Relaxed structures: P-62m TaN(10-10) on R-3m Ba3V2O8(0001)

2 cells of TaN(10-10) on 1 of Ba3V2O8(0001), with [0001] along [1-210]; the film is strained by −1.0% and −4.1% in the plane and +2.3% along its normal. The learned potential PET-MAD placed the film on the substrate, for up to three pairs of terminations. DFT then relaxed up to 6 Å on each side of the interface, with the rest of the substrate held and the rest of the film rigid, and the same atoms of each slab alone.

The interface (9 Ba, 18 N, 24 O, 18 Ta and 6 V atoms), relaxed in r2SCAN+rVV10:
75
Lattice="5.7508 0 0 -2.8754 4.9803 0 0 0 48" pbc="T T F"
Ba -2.87 4.979 7.152
O 2.853 0.064 7.601
O 4.268 2.442 7.611
O 1.503 2.477 7.614
V 2.876 1.658 8.202
O 2.874 4.974 9.619
Ba 0.001 3.327 9.692
O 2.877 1.642 9.914
V 0 0 11.329
O 0 1.615 11.896
O -1.476 4.173 11.896
O 1.476 4.173 11.896
Ba 2.875 1.66 12.47
Ba 0 3.32 14.102
O 1.399 0.808 14.676
O 4.352 0.808 14.676
O 2.875 3.365 14.676
V 0 0 15.259
O 0 3.32 16.704
Ba 2.875 1.66 16.834
O 0 0 16.963
V 0 3.32 18.408
O -1.399 2.512 18.991
O 1.399 2.512 18.991
O 0 4.936 18.991
Ba 0 0 19.566
Ba 2.875 1.66 21.197
O 0 1.705 21.771
O -1.399 4.128 21.771
O 1.399 4.128 21.771
V 0 3.316 22.341
Ba -0.002 0.255 23.951
O 0 3.084 24.015
O 2.873 1.179 24.059
V 2.869 1.811 25.656
O 2.87 3.483 25.781
Ba -0.008 3.498 26.566
O 1.553 1.129 26.705
O 4.178 1.129 26.709
Ta 1.41 0.913 28.715
Ta 4.321 0.912 28.719
N -1.444 3.955 28.81
N 1.425 3.954 28.81
Ta -0.009 3.45 30.234
Ta 2.866 3.453 30.211
N 1.435 1.891 30.518
N 4.296 1.892 30.52
N -1.448 4.392 31.543
N 1.429 4.392 31.543
Ta -0.01 0.94 31.803
Ta 2.865 0.942 31.805
N 1.426 1.453 33.329
N 4.302 1.452 33.329
Ta -1.449 3.451 33.334
Ta 1.428 3.452 33.334
Ta -0.013 0.953 34.846
Ta 2.863 0.953 34.846
N -1.444 4.391 35.138
N 1.431 4.391 35.138
N 1.431 1.9 36.103
N 4.307 1.9 36.103
Ta -0.007 3.436 36.404
Ta 2.868 3.436 36.404
Ta 1.432 0.968 37.907
Ta 4.308 0.968 37.907
N -1.443 3.938 37.944
N 1.432 3.938 37.944
Ta -0.005 3.371 39.464
Ta 2.87 3.371 39.464
N 1.433 1.822 39.8
N 4.309 1.822 39.8
Ta -0.008 0.721 40.812
Ta 2.868 0.721 40.812
N -1.442 4.255 40.795
N 1.434 4.255 40.795

The strained slab of P-62m TaN(10-10) alone (18 N and 18 Ta atoms), relaxed in r2SCAN+rVV10:
36
Lattice="5.7508 0 0 -2.8754 4.9803 0 0 0 25.6" pbc="T T F"
Ta 1.422 0.93 6.801
Ta 4.297 0.93 6.8
N -1.452 3.994 6.873
N 1.423 3.995 6.873
Ta -0.013 3.475 8.27
Ta 2.863 3.475 8.27
N 1.426 1.879 8.559
N 4.301 1.878 8.559
N -1.45 4.391 9.608
N 1.425 4.391 9.608
Ta -0.013 0.942 9.865
Ta 2.862 0.942 9.865
N 1.424 1.457 11.383
N 4.3 1.457 11.383
Ta -1.449 3.456 11.395
Ta 1.426 3.456 11.395
Ta -0.015 0.959 12.904
Ta 2.861 0.959 12.904
N -1.446 4.397 13.196
N 1.429 4.397 13.196
N 1.429 1.906 14.161
N 4.305 1.906 14.161
Ta -0.009 3.443 14.462
Ta 2.866 3.443 14.462
Ta 1.43 0.974 15.964
Ta 4.306 0.974 15.964
N -1.445 3.945 16.002
N 1.431 3.945 16.002
Ta -0.007 3.378 17.521
Ta 2.868 3.378 17.521
N 1.432 1.828 17.858
N 4.307 1.828 17.858
Ta -0.01 0.727 18.869
Ta 2.866 0.727 18.869
N -1.444 4.261 18.853
N 1.432 4.261 18.853

The interface (9 Ba, 18 N, 24 O, 18 Ta and 6 V atoms), relaxed in r2SCAN+rVV10:
75
Lattice="5.7508 0 0 -2.8754 4.9803 0 0 0 48" pbc="T T F"
Ba -2.87 4.979 7.086
O 2.853 0.064 7.534
O 4.268 2.442 7.544
O 1.503 2.477 7.548
V 2.876 1.658 8.135
Ba 0.001 3.327 9.625
O 2.874 4.974 9.552
O 2.877 1.642 9.847
V 0 0 11.262
O 0 1.615 11.829
O -1.476 4.173 11.829
O 1.476 4.173 11.829
Ba 2.875 1.66 12.403
Ba 0 3.32 14.035
O 1.399 0.808 14.609
O 4.352 0.808 14.609
O 2.875 3.365 14.609
V 0 0 15.193
O 0 3.32 16.637
Ba 2.875 1.66 16.767
O 0 0 16.896
V 0 3.32 18.341
O -1.399 2.512 18.924
O 1.399 2.512 18.924
O 0 4.936 18.924
Ba 0 0 19.499
Ba 2.875 1.66 21.13
O 0 1.705 21.704
O -1.399 4.128 21.704
O 1.399 4.128 21.704
V 0 3.317 22.273
Ba 0 0.253 23.875
O -0.001 3.086 23.947
O 2.876 1.145 23.998
V 2.876 1.825 25.58
O 2.873 3.506 25.746
Ba 0.002 3.457 26.473
O 1.618 1.11 26.786
O 4.134 1.114 26.787
Ta 1.399 0.877 28.716
Ta 4.354 0.877 28.716
N 0.001 4.36 28.953
N 2.876 4.37 28.951
N 0.002 1.917 29.904
N 2.877 1.905 29.856
Ta -1.434 3.433 30.248
Ta 1.437 3.433 30.249
Ta 0.001 0.959 31.722
Ta 2.877 0.963 31.695
N 2.877 3.939 31.749
N 0.001 3.945 31.751
Ta -1.436 3.429 33.267
Ta 1.438 3.429 33.267
N -0.001 1.894 33.537
N 2.875 1.891 33.525
N 0.004 4.385 34.513
N 2.879 4.385 34.513
Ta 1.435 0.947 34.805
Ta 4.31 0.947 34.805
N 0 1.466 36.335
N 2.875 1.466 36.335
Ta 0 3.457 36.325
Ta 2.876 3.457 36.325
Ta 1.44 0.928 37.855
Ta 4.315 0.928 37.855
N 0.003 4.364 38.121
N 2.878 4.364 38.121
N 0.003 1.85 39.196
N 2.878 1.85 39.196
Ta -1.436 3.464 39.443
Ta 1.44 3.464 39.443
N 0.003 4.067 40.83
N 2.878 4.067 40.83
Ta 0.005 0.968 40.98
Ta 2.88 0.968 40.98

The strained slab of P-62m TaN(10-10) alone (18 N and 18 Ta atoms), relaxed in r2SCAN+rVV10:
36
Lattice="5.7508 0 0 -2.8754 4.9803 0 0 0 25.6" pbc="T T F"
Ta 1.444 1.071 6.694
Ta 4.319 1.071 6.694
N 0.008 4.609 6.839
N 2.883 4.609 6.839
N 0.007 2.159 7.762
N 2.883 2.159 7.762
Ta -1.429 3.667 8.132
Ta 1.446 3.667 8.132
Ta 0.008 1.212 9.602
Ta 2.883 1.212 9.602
N 0.007 4.189 9.638
N 2.883 4.189 9.638
Ta -1.431 3.675 11.152
Ta 1.445 3.675 11.152
N 0.006 2.14 11.42
N 2.881 2.14 11.42
N 0.01 4.631 12.404
N 2.885 4.631 12.404
Ta 1.441 1.192 12.696
Ta 4.316 1.192 12.696
N 0.006 1.712 14.225
N 2.881 1.712 14.225
Ta 0.006 3.702 14.215
Ta 2.882 3.702 14.215
Ta 1.445 1.174 15.746
Ta 4.321 1.174 15.746
N 0.008 4.609 16.012
N 2.884 4.609 16.012
N 0.009 2.095 17.086
N 2.884 2.095 17.086
Ta -1.43 3.709 17.333
Ta 1.446 3.709 17.333
N 0.009 4.312 18.72
N 2.884 4.312 18.72
Ta 0.011 1.213 18.87
Ta 2.886 1.213 18.87

The interface (9 Ba, 18 N, 24 O, 18 Ta and 6 V atoms), relaxed in r2SCAN+rVV10:
75
Lattice="5.7508 0 0 -2.8754 4.9803 0 0 0 48" pbc="T T F"
Ba -2.87 4.979 6.747
O 2.853 0.064 7.196
O 4.268 2.442 7.206
O 1.503 2.477 7.209
V 2.876 1.658 7.797
O 2.874 4.974 9.213
Ba 0.001 3.327 9.287
O 2.877 1.642 9.509
V 0 0 10.924
O 0 1.615 11.491
O -1.476 4.173 11.491
O 1.476 4.173 11.491
Ba 2.875 1.66 12.065
Ba 0 3.32 13.697
O 1.399 0.808 14.271
O 4.352 0.808 14.271
O 2.875 3.365 14.271
V 0 0 14.854
O 0 3.32 16.299
Ba 2.875 1.66 16.428
O 0 0 16.558
V 0 3.32 18.003
O -1.399 2.512 18.586
O 1.399 2.512 18.586
O 0 4.936 18.586
Ba 0 0 19.16
Ba 2.875 1.66 20.792
O 0 1.705 21.366
O -1.399 4.128 21.366
O 1.399 4.128 21.366
V 0 3.313 21.934
Ba 0.002 0.271 23.564
O 0 3.058 23.601
O 2.879 1.078 23.959
O 2.876 3.536 25.37
V 2.878 1.841 25.502
Ba 0.002 3.584 26.154
O 1.517 1.368 26.514
O 4.24 1.368 26.513
N 2.88 4.566 28.332
N 0.003 4.665 28.364
Ta 1.384 1.015 28.575
Ta 4.375 1.011 28.573
N 0.005 1.597 30.105
N 2.881 1.609 30.063
Ta 0.005 3.614 30.058
Ta 2.879 3.605 30.066
Ta 1.444 1.104 31.605
Ta 4.316 1.105 31.604
N 0.003 4.548 31.886
N 2.878 4.549 31.893
N 0.005 2.062 32.873
N 2.88 2.065 32.87
Ta -1.435 3.593 33.15
Ta 1.439 3.593 33.15
Ta 0.01 1.111 34.669
Ta 2.885 1.111 34.669
N -0.002 4.097 34.668
N 2.873 4.097 34.668
Ta -1.434 3.573 36.206
Ta 1.441 3.573 36.206
N 0.006 2.033 36.471
N 2.881 2.033 36.471
N 0.005 4.508 37.503
N 2.88 4.508 37.503
Ta 1.443 1.08 37.722
Ta 4.319 1.08 37.722
N 0.006 1.625 39.223
N 2.882 1.625 39.223
Ta 0.003 3.626 39.361
Ta 2.878 3.626 39.361
Ta 1.44 0.959 40.656
Ta 4.316 0.959 40.656
N 0.007 4.66 41.088
N 2.882 4.66 41.088

The strained slab of P-62m TaN(10-10) alone (18 N and 18 Ta atoms), relaxed in r2SCAN+rVV10:
36
Lattice="5.7508 0 0 -2.8754 4.9803 0 0 0 25.92" pbc="T T F"
N 0.009 4.842 6.449
N 2.884 4.842 6.449
Ta 1.448 1.021 7.005
Ta 4.323 1.021 7.005
Ta 0.011 3.683 8.241
Ta 2.887 3.683 8.241
N 0.01 1.697 8.456
N 2.885 1.697 8.456
Ta 1.447 1.134 9.918
Ta 4.323 1.134 9.918
N 0.009 4.54 10.115
N 2.884 4.54 10.115
N 0.01 2.089 11.169
N 2.886 2.089 11.169
Ta -1.43 3.617 11.43
Ta 1.446 3.617 11.43
Ta 0.016 1.137 12.955
Ta 2.891 1.137 12.955
N 0.004 4.123 12.955
N 2.879 4.123 12.955
Ta -1.429 3.599 14.492
Ta 1.447 3.599 14.492
N 0.011 2.059 14.757
N 2.887 2.059 14.757
N 0.01 4.534 15.789
N 2.885 4.534 15.789
Ta 1.449 1.106 16.008
Ta 4.324 1.106 16.008
N 0.012 1.651 17.509
N 2.887 1.651 17.509
Ta 0.008 3.652 17.647
Ta 2.884 3.652 17.647
Ta 1.446 0.985 18.942
Ta 4.321 0.985 18.942
N 0.012 4.686 19.374
N 2.888 4.686 19.374
